Relaxed structures from a DFT study of these cases:
- an O vacancy with added H near the interface of amorphous HfO2 on amorphous InGaZnO4
- an O vacancy near the interface of amorphous HfO2 on amorphous InGaZnO4

They can include metastable forms and reference structures, such as a clean host or a free molecule. Learned potentials proposed many of the starting structures, and made any amorphous part.

A periodic cell (Ga20HHf40In20O159Zn20, charge +3), relaxed in HSE06:
260
Lattice="11 0 0 0 11 0 0 0 26.3517" pbc="T T T"
O 6.002 8.486 0.068
In 1.542 9.55 0.162
O 5.27 0.139 0.484
O 4.303 5.863 0.463
O 3.287 8.445 0.629
O 10.26 5.527 0.738
Ga 0.808 4.281 0.787
Zn 5.219 2.079 1.047
In 8.985 2.491 1.093
O 0.109 8.053 1.078
O 7.744 9.855 1.415
Zn 6.98 7.669 1.607
O 7.168 5.53 1.736
In 4.734 9.64 1.789
O 1.794 5.501 1.9
In 9.729 9.621 1.921
O 0.757 10.368 1.958
In 1.916 1.125 2.065
O 6.857 2.51 2.092
Zn 7.251 0.555 2.165
O 0.973 3.007 2.201
O 3.749 2.198 2.318
Ga 8.988 5.637 2.261
In 3.624 6.641 2.318
O 8.774 7.549 2.332
Ga 0.674 6.898 2.426
O 9.182 1 2.764
O 9.244 3.822 2.771
O 5.332 7.859 2.762
Zn 2.908 3.817 2.942
Zn 6.242 4.199 2.909
O 3.228 10.519 2.921
O 1.999 7.906 3.128
O 4.528 4.903 3.437
O 5.891 10.919 3.447
O 10.489 6.057 3.59
Ga 1.655 9.675 3.624
Zn 4.262 0.966 3.821
In 0.126 4.005 3.904
O 10.295 9.35 3.967
Zn 8.316 2.486 4.064
O 1.233 0.668 4.183
O 7.698 6.04 4.554
In 9.135 7.657 4.564
In 10.213 0.392 4.661
O 2.016 4.164 4.651
In 5.83 7.232 4.725
O 3.727 6.886 4.899
Ga 6.852 10.422 4.915
O 6.771 3.309 4.98
O 7.297 8.693 4.984
O 10.183 2.72 5.228
O 8.202 0.686 5.334
O 3.746 1.754 5.48
O 2.079 9.461 5.465
In 3.697 4.887 5.568
Ga 7.275 4.841 5.887
Zn 5.441 2.186 6.134
Ga 3.032 8.038 6.118
In 2.039 0.635 6.164
O 5.659 5.648 6.291
O 5.98 0.1 6.394
O 9.929 7.518 6.5
O 10.978 10.753 6.546
O 4.771 8.477 6.742
Zn 0.415 8.795 6.798
Ga 10.629 3.059 6.998
Ga 7.748 0.972 7.172
O 0.08 4.774 7.441
O 8.338 4.875 7.399
O 1.855 7.417 7.363
Ga 4.883 10.134 7.522
O 1 1.935 7.641
O 3.345 4.532 7.585
Ga 9.759 6.09 7.598
O 6.492 2.268 7.739
Zn 5.558 6.965 7.746
O 9.209 2.163 7.824
O 3.151 10.711 7.753
Zn 1.77 5.601 8.061
O 8.47 10.594 8.142
In 10.413 0.379 8.483
O 7.21 7.254 8.701
O 0.612 9.514 8.852
In 7.812 3.46 8.963
O 5.759 10.39 9.097
Zn 2.02 2.252 9.207
Ga 4.206 4.521 9.29
O 4.557 6.416 9.303
O 10.258 6.639 9.346
In 7.588 9.158 9.276
Ga 2.386 9.97 9.291
Zn 5.512 1.39 9.492
O 3.936 2.67 9.574
O 3.655 8.873 10.022
O 6.123 4.444 10.083
O 2.442 5.376 10.141
Ga 10.911 8.292 10.056
O 2.153 0.443 10.315
O 7.203 1.928 10.308
O 10.116 0.891 10.45
O 9.041 3.925 10.628
In 6.361 6.569 10.559
Ga 3.199 7.11 10.577
O 9.302 8.992 10.613
Ga 9.653 5.65 10.791
O 1.352 2.742 10.993
O 1.408 7.881 11.062
O 6.534 8.746 11.103
Ga 4.968 9.825 11.068
O 5.05 0.654 11.346
In 8.339 0.639 11.388
Zn 0.658 0.54 11.6
In 3.384 1.817 11.58
O 8.197 6.375 11.626
Zn 6.792 3.314 11.734
Ga 1.74 4.398 11.652
O 0.017 5.168 11.927
O 4.598 6.677 11.927
O 3.501 3.868 12.203
In 9.912 3.201 12.456
In 8.589 8.401 12.521
O 0.301 9.919 12.638
O 4.295 9.359 12.746
O 7.93 2.129 12.935
Ga 4.52 5.147 12.909
Ga 1.057 8.271 12.917
O 8.153 10.478 13.055
O 10.742 1.511 13.243
O 2.602 0.991 13.318
O 6.221 4.446 13.278
O 10.403 7.441 13.346
O 2.038 6.619 13.386
Zn 5.559 8.203 13.483
O 1.149 3.858 13.631
Zn 7.799 5.75 13.693
O 7.263 7.575 13.824
O 9.4 4.551 14.025
Zn 3.292 10.295 14.005
Zn 10.188 10.674 13.964
Hf 0.235 5.703 14.107
Hf 1.385 2.067 14.466
Hf 7.414 0.954 14.63
O 1.929 8.786 14.657
O 4.271 5.402 14.762
O 5.631 2.225 15.155
Hf 3.053 7.067 15.173
O 4.785 8.117 15.342
Hf 5.679 4.178 15.472
O 8.9 10.866 15.468
O 0.559 0.264 15.618
O 6.015 10.79 15.659
O 8.39 2.34 15.79
O 7.351 5.196 15.758
O 1.65 5.681 15.769
O 2.857 2.538 15.863
O 10.208 6.009 15.918
O 3.279 10.689 15.933
O 0.051 2.746 15.955
Hf 9.29 4.22 16.205
Hf 4.499 1.123 16.493
Hf 1.465 9.688 16.537
Hf 9.915 1.152 16.648
O 7.642 7.828 16.658
Hf 5.976 9.006 16.77
O 10.884 8.335 17.029
O 2.522 7.791 17.081
Hf 0.647 6.423 17.39
Hf 1.736 3.29 17.465
O 5.516 4.355 17.511
O 10.926 4.32 17.619
Hf 7.014 6.171 17.677
O 5.9 1.382 18.043
O 8.432 4.666 17.994
O 5.339 7.361 17.967
Hf 9.056 8.782 17.962
O 10.049 10.653 17.995
O 3.453 2.149 18.235
O 7.377 9.919 18.169
O 4.811 9.871 18.321
O 2.14 10.237 18.296
O 9.293 2.091 18.433
O 2.151 5.083 18.439
O 0.987 1.899 18.652
Hf 3.497 8.3 18.906
O 8.161 7.175 19.007
Hf 5.138 3.014 19.1
O 10.701 6.07 19.249
H 7.66 2.681 19.36
Hf 9.969 3.927 19.383
O 1.541 7.815 19.492
Hf 2.527 0.738 19.637
Hf 6.154 10.878 19.554
Hf 9.799 0.59 19.778
O 9.948 8.808 19.839
O 7.02 2.972 20.034
O 4.673 1.244 20.329
Hf 1.599 5.872 20.297
O 3.732 6.761 20.252
O 3.111 9.761 20.53
O 8.034 0.04 20.571
O 0.635 0.12 20.566
Hf 9.35 6.913 20.644
O 4.416 3.903 20.74
O 0.614 4.095 20.665
O 8.823 4.939 20.68
O 9.809 2.311 20.905
Hf 0.787 9.081 20.97
O 2.369 2.003 21.312
O 5.924 9.718 21.283
O 0.173 7.069 21.651
Hf 4.383 5.69 21.902
O 8.046 7.748 21.916
Hf 0.532 2.432 21.953
Hf 7.651 3.84 21.975
O 6.381 5.418 22.031
O 2.31 5.729 22.17
Hf 4.175 2.31 22.309
Hf 4.103 9.353 22.349
O 10.103 9.566 22.308
Hf 7.871 9.737 22.27
O 2.07 8.66 22.533
O 4.178 0.275 22.829
O 6.195 2.597 22.804
O 4.875 7.468 22.937
O 8.513 5.272 23.242
O 4.045 4.195 23.293
O 0.51 0.894 23.378
O 8.688 2.809 23.462
Hf 7.093 6.786 23.535
Hf 1.375 6.968 23.484
O 0.402 3.435 23.659
O 8.485 10.944 23.815
O 7.005 8.835 23.937
O 3.105 1.981 24.184
Hf 10.367 10.335 24.191
O 6.116 0.408 24.539
O 10.855 6.027 24.486
O 3.858 9.393 24.526
Hf 9.708 4.258 24.551
Hf 7.131 2.149 24.674
O 2.868 6.395 24.699
O 5.695 5.902 24.812
O 0.551 8.542 24.79
Hf 4.151 0.342 24.959
Hf 1.206 1.892 25.076
Hf 3.902 4.469 25.28
O 8.227 6.653 25.358
Hf 4.419 7.558 25.419
O 5.37 3.01 25.662
O 9.233 9.228 25.675
Hf 7.306 10.071 25.677
O 0.178 0.249 25.799
O 8.101 3.723 25.802
Hf 10.041 7.313 25.835
O 2.172 3.696 26
O 10.653 3.006 26.133
O 7.997 1.058 26.212
Zn 6.932 5.261 26.21
O 2.555 0.592 26.319

A periodic cell (Ga20HHf40In20O159Zn20, charge +1), relaxed in HSE06:
260
Lattice="11 0 0 0 11 0 0 0 26.3517" pbc="T T T"
O 7.942 1.092 0.024
O 6.068 8.432 0.071
In 1.7 9.354 0.245
O 4.318 5.791 0.437
O 5.189 0.117 0.485
Ga 0.816 4.33 0.727
O 3.421 8.327 0.673
O 10.367 5.619 0.883
Zn 5.216 2.05 1.043
In 9.619 2.084 0.95
O 0.172 7.998 1.116
O 7.67 9.806 1.484
Zn 6.963 7.482 1.564
O 7.176 5.413 1.659
In 4.839 9.59 1.821
In 9.695 9.548 1.891
O 0.736 10.312 1.861
Zn 7.271 0.609 2.045
In 1.89 1.041 1.955
O 0.71 2.816 1.979
O 1.817 5.361 1.977
O 3.635 2.157 2.242
Ga 8.979 5.509 2.231
In 3.61 6.633 2.238
O 8.764 7.454 2.303
O 6.62 2.417 2.389
Ga 0.622 6.768 2.442
O 9.261 0.841 2.671
O 9.227 3.666 2.652
O 5.354 7.764 2.759
O 3.203 10.44 2.842
Zn 2.95 3.802 2.902
Zn 6.199 4.22 2.919
O 1.957 7.825 3.1
O 5.861 10.848 3.389
O 4.502 4.908 3.451
O 10.448 5.934 3.626
Ga 1.62 9.613 3.582
Zn 4.239 0.921 3.738
In 0.096 3.858 3.803
Zn 8.143 2.452 3.866
O 10.309 9.286 3.935
O 1.221 0.6 4.113
O 7.657 5.986 4.521
In 9.114 7.593 4.523
In 10.197 0.367 4.617
O 1.989 4.03 4.58
In 5.794 7.198 4.731
Ga 6.848 10.383 4.841
O 3.68 6.853 4.918
O 6.762 3.284 5.039
O 7.29 8.652 4.968
O 8.179 0.676 5.236
O 10.218 2.631 5.199
O 3.739 1.685 5.421
O 2.058 9.421 5.431
In 3.633 4.857 5.541
Ga 7.253 4.824 5.893
In 2.023 0.597 6.107
Zn 5.429 2.159 6.084
Ga 3.009 8.019 6.127
O 5.984 0.083 6.322
O 5.634 5.635 6.289
O 9.917 7.486 6.467
O 10.966 10.727 6.505
O 4.759 8.472 6.705
Zn 0.391 8.773 6.768
Ga 10.641 3.028 6.951
Ga 7.74 0.965 7.095
O 0.073 4.744 7.425
O 8.323 4.885 7.397
O 1.83 7.402 7.372
Ga 4.887 10.139 7.465
O 1.003 1.9 7.614
O 3.306 4.489 7.553
Ga 9.764 6.071 7.583
O 6.478 2.235 7.71
Zn 5.554 6.968 7.725
O 3.142 10.684 7.711
O 9.198 2.155 7.776
Zn 1.751 5.583 8.078
O 8.462 10.581 8.069
In 10.399 0.362 8.442
O 7.181 7.278 8.698
O 0.616 9.512 8.836
In 7.797 3.449 8.925
O 5.76 10.398 9.028
Zn 2.036 2.24 9.174
O 4.5 6.426 9.239
Ga 4.206 4.523 9.252
O 10.25 6.632 9.331
In 7.559 9.188 9.26
Ga 2.394 9.98 9.274
Zn 5.498 1.358 9.464
O 3.942 2.672 9.563
O 6.107 4.481 10.01
Ga 10.909 8.293 10.045
O 2.407 5.359 10.101
O 3.639 8.896 10.068
O 2.158 0.454 10.288
O 7.162 1.959 10.288
O 10.094 0.886 10.401
Ga 3.16 7.105 10.536
O 8.993 3.943 10.627
In 6.319 6.6 10.55
O 9.291 8.993 10.576
Ga 9.624 5.665 10.79
O 1.363 2.73 10.963
O 1.391 7.859 11.059
O 6.51 8.764 11.088
Ga 4.931 9.794 11.17
O 5.028 0.627 11.318
In 8.32 0.685 11.361
Zn 0.648 0.591 11.557
In 3.391 1.831 11.579
Ga 1.716 4.387 11.629
O 8.173 6.412 11.616
Zn 6.799 3.384 11.694
O 4.541 6.7 11.839
O 0.005 5.179 11.909
O 3.486 3.9 12.192
In 9.871 3.233 12.482
In 8.591 8.43 12.495
O 0.319 9.931 12.58
O 7.92 2.167 12.897
Ga 4.468 5.229 12.889
Ga 1.063 8.293 12.942
O 4.323 9.395 12.883
O 8.085 10.497 12.987
O 10.758 1.54 13.195
O 6.201 4.531 13.188
O 2.629 1.014 13.327
O 10.403 7.46 13.345
O 2.042 6.691 13.445
O 1.148 3.888 13.616
Zn 7.788 5.805 13.725
Zn 5.634 8.378 13.727
O 7.306 7.642 13.859
Zn 10.236 10.692 13.921
O 9.388 4.6 14.004
Hf 0.269 5.724 14.121
Zn 3.255 10.326 14.142
Hf 1.404 2.089 14.474
Hf 7.387 0.951 14.601
O 4.296 5.523 14.724
O 1.886 8.838 14.746
O 5.619 2.241 15.078
Hf 3.057 7.165 15.277
Hf 5.686 4.218 15.38
O 8.909 10.85 15.359
O 0.619 0.289 15.521
O 4.792 8.215 15.498
O 8.395 2.331 15.707
O 7.354 5.206 15.748
O 6.046 10.807 15.715
O 1.699 5.688 15.812
O 2.846 2.588 15.867
O 0.034 2.765 15.927
O 10.249 5.964 15.919
O 3.258 10.762 16.055
Hf 9.274 4.205 16.17
Hf 9.944 1.109 16.539
Hf 4.513 1.209 16.516
Hf 1.348 9.721 16.69
O 7.62 7.818 16.834
Hf 6.036 9.069 16.958
O 10.858 8.225 17.101
O 2.47 7.832 17.163
O 5.408 4.333 17.337
Hf 0.651 6.383 17.427
Hf 1.79 3.304 17.513
O 10.93 4.295 17.678
O 10.365 10.546 17.779
O 8.391 4.536 17.944
Hf 6.927 6.065 17.86
O 5.898 1.463 18.014
O 5.283 7.414 18.041
Hf 9.066 8.665 18.089
O 9.33 1.886 18.305
O 3.51 2.257 18.269
O 7.572 10.039 18.267
O 2.19 10.23 18.383
O 4.954 9.98 18.506
O 2.136 5.116 18.565
O 1.045 1.908 18.665
Hf 3.582 8.451 19.023
Hf 5.307 3.177 19.109
O 8.183 7.097 19.155
Hf 9.847 3.667 19.294
O 10.625 6.162 19.309
H 6.231 5.065 19.456
Hf 9.882 0.356 19.649
Hf 6.317 0.201 19.672
Hf 2.622 0.8 19.681
O 1.699 7.754 19.7
O 10.012 9.066 19.896
O 6.904 2.518 20.178
O 4.617 1.296 20.37
Hf 1.37 5.761 20.358
O 8.695 4.702 20.533
O 3.072 9.895 20.61
O 8.161 0.034 20.662
O 0.666 0.151 20.65
O 9.835 2.094 20.739
O 0.424 4.027 20.709
O 4.24 7.492 20.679
O 4.421 3.975 20.77
Hf 9.247 6.616 20.888
Hf 0.832 9.087 21.022
O 2.351 2.078 21.328
O 6.009 9.933 21.416
Hf 7.459 3.64 21.746
O 0.127 7.059 21.732
Hf 4.517 5.788 21.849
O 7.959 7.831 21.834
Hf 0.46 2.247 21.878
O 2.431 5.884 22.051
O 6.466 5.351 22.174
Hf 4.159 2.345 22.319
Hf 4.196 9.283 22.279
Hf 7.944 9.777 22.304
O 10.101 9.591 22.516
O 2.096 8.688 22.593
O 4.078 0.266 22.842
O 6.163 2.49 22.915
O 8.882 5.612 22.851
O 8.741 2.89 23.137
O 5.053 7.455 23.141
O 4.092 4.281 23.26
O 0.649 0.822 23.448
O 0.417 3.394 23.532
Hf 1.468 7.001 23.481
Hf 7.234 6.781 23.567
O 8.533 0.159 23.922
O 7.266 8.824 24.041
O 3.244 2.11 24.287
Hf 9.687 4.396 24.289
Hf 10.407 10.425 24.338
Hf 7.406 1.962 24.509
O 3.947 9.324 24.517
O 6.135 0.351 24.591
O 0.036 6.034 24.582
O 2.921 6.388 24.685
Hf 4.136 0.283 24.903
O 5.851 5.878 24.869
O 0.61 8.638 24.879
Hf 1.204 2.056 25.016
Hf 3.95 4.392 25.244
O 8.441 6.447 25.249
O 8.157 3.666 25.433
Hf 4.544 7.465 25.35
O 5.469 3.156 25.833
O 9.298 9.274 25.834
Hf 7.29 10.037 25.763
O 10.811 0.776 25.896
O 10.678 3.322 25.93
Hf 10.119 7.293 25.861
O 2.211 3.7 26.019
O 2.387 0.409 26.142
Zn 6.798 4.805 26.217

A periodic cell (Ga20HHf40In20O159Zn20, charge +2, net moment 1 μB), relaxed in HSE06:
260
Lattice="11 0 0 0 11 0 0 0 26.3517" pbc="T T T"
O 7.926 1.054 0.033
O 6.094 8.387 0.038
In 1.708 9.319 0.266
O 4.313 5.739 0.395
O 5.174 0.085 0.5
Ga 0.846 4.327 0.725
O 3.437 8.287 0.679
In 9.572 2.119 0.945
O 10.364 5.592 0.858
Zn 5.225 2.048 1.037
O 0.198 7.966 1.116
O 7.652 9.778 1.491
Zn 6.982 7.488 1.575
O 7.177 5.41 1.668
In 9.694 9.549 1.894
In 4.837 9.57 1.855
O 0.734 10.291 1.862
In 1.877 1.029 1.972
O 0.742 2.825 1.984
O 1.832 5.362 1.97
Zn 7.273 0.587 2.064
O 3.642 2.138 2.225
Ga 8.99 5.496 2.216
In 3.63 6.592 2.228
O 8.789 7.446 2.284
O 6.636 2.41 2.365
Ga 0.645 6.762 2.463
O 9.232 3.649 2.64
O 9.265 0.825 2.657
O 5.362 7.741 2.753
O 3.198 10.428 2.846
Zn 2.955 3.773 2.908
Zn 6.217 4.205 2.943
O 1.979 7.818 3.106
O 4.504 4.893 3.442
O 5.859 10.839 3.397
O 10.453 5.916 3.615
Ga 1.618 9.598 3.592
Zn 4.235 0.915 3.737
In 0.102 3.845 3.803
Zn 8.157 2.441 3.875
O 10.315 9.274 3.934
O 1.22 0.592 4.114
O 7.661 5.979 4.52
In 9.119 7.581 4.52
In 10.196 0.354 4.619
O 1.995 4.024 4.58
In 5.798 7.189 4.737
O 3.689 6.844 4.922
Ga 6.847 10.374 4.852
O 6.759 3.283 5.021
O 7.294 8.644 4.955
O 8.178 0.672 5.233
O 10.21 2.624 5.194
O 3.739 1.68 5.418
O 2.06 9.414 5.438
In 3.636 4.85 5.545
Ga 7.257 4.815 5.893
In 2.025 0.59 6.111
Zn 5.427 2.152 6.084
Ga 3.014 8.01 6.13
O 5.987 0.075 6.331
O 5.637 5.622 6.291
O 9.921 7.477 6.462
O 10.965 10.72 6.504
O 4.765 8.464 6.709
Zn 0.395 8.766 6.768
Ga 10.641 3.02 6.949
Ga 7.741 0.962 7.097
O 0.076 4.735 7.421
O 8.326 4.877 7.396
O 1.834 7.395 7.375
Ga 4.889 10.13 7.473
O 1.003 1.892 7.614
O 3.31 4.482 7.558
Ga 9.769 6.062 7.578
O 6.479 2.236 7.705
Zn 5.554 6.956 7.728
O 3.146 10.68 7.714
O 9.199 2.148 7.775
Zn 1.753 5.575 8.075
O 8.462 10.577 8.071
In 10.399 0.356 8.442
O 7.181 7.268 8.702
O 0.617 9.508 8.835
In 7.798 3.445 8.925
O 5.759 10.39 9.04
Zn 2.034 2.23 9.175
O 4.506 6.417 9.249
Ga 4.204 4.515 9.257
O 10.251 6.626 9.326
In 7.563 9.179 9.256
Ga 2.395 9.971 9.275
Zn 5.498 1.355 9.464
O 3.941 2.664 9.566
O 6.107 4.47 10.026
Ga 10.911 8.285 10.037
O 2.412 5.353 10.106
O 3.642 8.886 10.064
O 2.164 0.445 10.293
O 7.164 1.954 10.286
O 10.094 0.883 10.404
Ga 3.165 7.099 10.542
O 8.999 3.937 10.623
In 6.319 6.592 10.552
O 9.296 8.989 10.575
Ga 9.627 5.66 10.784
O 1.361 2.718 10.97
O 1.391 7.855 11.057
O 6.52 8.761 11.095
Ga 4.937 9.793 11.156
O 5.039 0.625 11.327
In 8.316 0.678 11.354
Zn 0.648 0.585 11.555
In 3.395 1.822 11.578
Ga 1.719 4.379 11.625
O 8.174 6.399 11.618
Zn 6.786 3.376 11.695
O 0.007 5.173 11.908
O 4.547 6.691 11.854
O 3.486 3.89 12.198
In 9.87 3.228 12.469
In 8.58 8.425 12.486
O 0.338 9.941 12.601
O 7.909 2.163 12.899
Ga 4.466 5.215 12.901
Ga 1.059 8.29 12.931
O 4.313 9.38 12.865
O 8.121 10.501 12.997
O 10.747 1.541 13.207
O 6.199 4.519 13.215
O 2.637 1.016 13.334
O 10.4 7.458 13.332
O 2.042 6.691 13.446
O 1.149 3.887 13.619
Zn 7.793 5.804 13.7
Zn 5.618 8.351 13.699
O 7.3 7.639 13.855
Zn 10.205 10.69 13.911
O 9.389 4.592 14.002
Hf 0.264 5.724 14.107
Zn 3.239 10.312 14.11
Hf 1.396 2.086 14.461
Hf 7.388 0.967 14.598
O 4.29 5.506 14.746
O 1.883 8.83 14.751
O 5.62 2.255 15.097
Hf 3.051 7.157 15.278
Hf 5.701 4.23 15.391
O 8.896 10.867 15.378
O 0.606 0.292 15.536
O 4.794 8.2 15.494
O 8.393 2.35 15.713
O 7.361 5.243 15.739
O 6.028 10.81 15.691
O 1.686 5.685 15.808
O 2.839 2.578 15.868
O 0.052 2.772 15.948
O 10.237 5.983 15.906
O 3.255 10.737 16.035
Hf 9.261 4.225 16.166
Hf 9.937 1.124 16.547
Hf 4.492 1.19 16.487
Hf 1.359 9.723 16.669
O 7.625 7.846 16.811
Hf 6.017 9.089 16.933
O 10.853 8.252 17.095
O 2.469 7.835 17.169
O 5.497 4.36 17.388
Hf 0.629 6.393 17.407
Hf 1.748 3.311 17.489
O 10.893 4.311 17.676
Hf 6.966 6.155 17.812
O 10.324 10.573 17.807
O 8.371 4.58 17.943
O 5.896 1.422 17.994
O 5.3 7.434 18.053
Hf 9.083 8.714 18.094
O 9.319 1.915 18.322
O 3.495 2.234 18.251
O 7.536 10.039 18.269
O 2.183 10.251 18.377
O 2.097 5.121 18.529
O 4.934 9.992 18.497
O 1.028 1.93 18.684
Hf 5.287 3.101 19.047
Hf 3.566 8.482 19.032
O 8.187 7.137 19.143
Hf 9.816 3.699 19.298
O 10.623 6.197 19.302
H 5.817 5.266 19.625
Hf 6.318 0.151 19.664
Hf 9.886 0.405 19.672
Hf 2.595 0.819 19.678
O 1.706 7.781 19.723
O 10.016 9.097 19.902
O 6.885 2.642 20.169
Hf 1.377 5.776 20.33
O 4.624 1.374 20.391
O 4.565 4.505 20.358
O 8.638 4.75 20.498
O 3.068 9.943 20.613
O 8.154 0.057 20.653
O 0.678 0.198 20.667
O 0.4 4.063 20.707
O 4.244 7.6 20.737
O 9.816 2.139 20.779
Hf 9.256 6.632 20.885
Hf 0.826 9.114 21.041
O 2.392 2.159 21.325
O 6.008 9.957 21.413
O 0.125 7.077 21.739
Hf 7.495 3.669 21.792
O 7.969 7.836 21.833
Hf 0.479 2.292 21.884
Hf 4.5 5.867 21.915
O 2.423 5.893 22.025
O 6.453 5.351 22.18
Hf 4.192 9.251 22.276
Hf 7.96 9.788 22.314
Hf 4.171 2.188 22.403
O 10.111 9.615 22.507
O 2.104 8.689 22.592
O 8.876 5.569 22.835
O 4.056 0.222 22.884
O 6.171 2.465 22.889
O 4.084 4.192 23.134
O 8.717 2.902 23.222
O 5.111 7.491 23.156
O 0.663 0.834 23.446
O 0.413 3.403 23.544
Hf 1.459 6.998 23.475
Hf 7.255 6.772 23.566
O 8.532 0.152 23.934
O 7.323 8.812 24.04
O 3.285 2.078 24.337
Hf 9.675 4.401 24.352
Hf 10.409 10.436 24.351
O 3.927 9.279 24.539
O 6.121 0.324 24.597
Hf 7.365 1.969 24.56
O 0.047 6.032 24.587
O 2.974 6.333 24.59
O 5.851 5.823 24.83
O 0.616 8.626 24.88
Hf 4.127 0.215 24.974
Hf 1.197 2.047 25.029
Hf 3.966 4.343 25.164
O 8.465 6.389 25.233
Hf 4.554 7.425 25.371
O 8.188 3.625 25.546
O 5.506 3.108 25.776
Hf 7.301 10.018 25.766
O 10.797 0.781 25.892
O 10.706 3.309 25.939
Hf 10.128 7.285 25.875
O 9.313 9.266 25.853
O 2.229 3.707 25.987
O 2.37 0.382 26.159
Zn 6.79 4.799 26.232
